Relaxed crystal structures

Co3(BO3)2 (R3c), relaxed in r2SCAN+U:
{"group": "R3c", "cell": {"a": 8.182, "c": 12.12}, "sites": [["Co", "18b", 0.2961, 0.9874, 0.121], ["B", "6a", 0, 0, -0.0029], ["B", "6a", 0, 0, 0.2453], ["O", "18b", 0.1053, 0.9113, -0.0027], ["O", "18b", 0.1091, 0.9156, 0.2433]]}

Co3(BO3)2 (R3c), relaxed in r2SCAN:
{"group": "R3c", "cell": {"a": 8.148, "c": 12.091}, "sites": [["Co", "18b", 0.2949, 0.9875, 0.121], ["B", "6a", 0, 0, -0.0023], ["B", "6a", 0, 0, 0.245], ["O", "18b", 0.1035, 0.9086, -0.0018], ["O", "18b", 0.1085, 0.9142, 0.2428]]}

CoAs2O4 (P21), relaxed in r2SCAN+U:
{"group": "P2_1", "cell": {"a": 4.568, "b": 5.069, "c": 8.978, "beta": 86.18}, "sites": [["Co", "2a", 0.2548, 0, -0.0035], ["As", "2a", 0.4823, 0.2104, 0.3117], ["As", "2a", -0.0194, 0.777, 0.3069], ["O", "2a", 0.4784, 0.2521, 0.1164], ["O", "2a", -0.0136, 0.7513, 0.1113], ["O", "2a", 0.3595, 0.8706, 0.3156], ["O", "2a", 0.8606, 0.1174, 0.3234]]}

Co2SiO4 (Pmn21), relaxed in r2SCAN+U:
{"group": "Pmn2_1", "cell": {"a": 6.76, "b": 5.205, "c": 5.089}, "sites": [["Co", "4b", 0.2468, 0.3159, 0.995], ["Si", "2a", 0, 0.8121, -0.0011], ["O", "4b", 0.197, 0.6762, 0.8767], ["O", "2a", 0, 0.1186, 0.9336], ["O", "2a", 0.5, 0.2406, 0.8151]]}

CoSiO3 (P21), relaxed in r2SCAN+U:
{"group": "P2_1", "cell": {"a": 6.772, "b": 5.055, "c": 7.759, "beta": 82.72}, "sites": [["Co", "2a", 0.0151, 0.9952, 0.874], ["Co", "2a", 0.5232, 0.995, 0.8713], ["Si", "2a", 0.7168, 0.9978, 0.21], ["Si", "2a", 0.1338, 0.3716, 0.4598], ["O", "2a", 0.9263, 0.8763, 0.1151], ["O", "2a", 0.5333, 0.8788, 0.1183], ["O", "2a", 0.7229, 0.3167, 0.183], ["O", "2a", 0.214, 0.4193, 0.2573], ["O", "2a", 0.6942, 0.92, 0.4159], ["O", "2a", 0.9469, 0.5711, 0.5101]]}

CoSi2O5 (P21), relaxed in r2SCAN+U:
{"group": "P2_1", "cell": {"a": 6.829, "b": 5.02, "c": 12.632, "beta": 85.65}, "sites": [["Co", "2a", 0.0105, 0.9952, 0.9225], ["Co", "2a", 0.5201, 0.9925, 0.9203], ["Si", "2a", 0.7309, 0.9983, 0.1277], ["Si", "2a", 0.1597, 0.3718, 0.2821], ["Si", "2a", 0.9014, 0.8713, 0.3307], ["Si", "2a", 0.3819, 0.4757, 0.4756], ["O", "2a", 0.934, 0.8797, 0.0696], ["O", "2a", 0.5436, 0.8766, 0.0721], ["O", "2a", 0.731, 0.3195, 0.1116], ["O", "2a", 0.2238, 0.4197, 0.1577], ["O", "2a", 0.7255, 0.9206, 0.2533], ["O", "2a", 0.9761, 0.5676, 0.3156], ["O", "2a", 0.0841, 0.0693, 0.3025], ["O", "2a", 0.8181, 0.9129, 0.4523], ["O", "2a", 0.3427, 0.4306, 0.3524], ["O", "2a", 0.5564, 0.2819, 0.5074]]}

CoSi2O5 (Pc), relaxed in r2SCAN+U:
{"group": "Pc", "cell": {"a": 6.831, "b": 5.026, "c": 25.324, "beta": 85.68}, "sites": [["Co", "2a", 0.0105, 0.5734, 0.9612], ["Co", "2a", 0.9899, 0.0732, 0.0389], ["Co", "2a", 0.5196, 0.5708, 0.9601], ["Co", "2a", 0.4806, 0.0707, 0.0401], ["Si", "2a", 0.7312, 0.5758, 0.0636], ["Si", "2a", 0.2694, 0.0753, 0.9366], ["Si", "2a", 0.1593, 0.9494, 0.141], ["Si", "2a", 0.8414, 0.4503, 0.859], ["Si", "2a", 0.9014, 0.449, 0.1648], ["Si", "2a", 0.1002, 0.9499, 0.8352], ["Si", "2a", 0.3827, 0.0539, 0.2378], ["Si", "2a", 0.6193, 0.554, 0.2616], ["O", "2a", 0.9339, 0.457, 0.0345], ["O", "2a", 0.0665, 0.9571, 0.9656], ["O", "2a", 0.5439, 0.4546, 0.0357], ["O", "2a", 0.4566, 0.9546, 0.9645], ["O", "2a", 0.7316, 0.8968, 0.0558], ["O", "2a", 0.2688, 0.3965, 0.9442], ["O", "2a", 0.2245, 0.9998, 0.0791], ["O", "2a", 0.7757, 0.5032, 0.9208], ["O", "2a", 0.7255, 0.4963, 0.1261], ["O", "2a", 0.2759, 0.994, 0.8741], ["O", "2a", 0.9761, 0.1454, 0.1578], ["O", "2a", 0.0236, 0.647, 0.8418], ["O", "2a", 0.0836, 0.6469, 0.1503], ["O", "2a", 0.9192, 0.1485, 0.85], ["O", "2a", 0.8191, 0.4937, 0.2255], ["O", "2a", 0.184, 0.0027, 0.7748], ["O", "2a", 0.3411, 0.005, 0.1766], ["O", "2a", 0.6593, 0.4977, 0.8229], ["O", "2a", 0.5567, 0.8597, 0.2535], ["O", "2a", 0.4459, 0.3598, 0.2455]]}
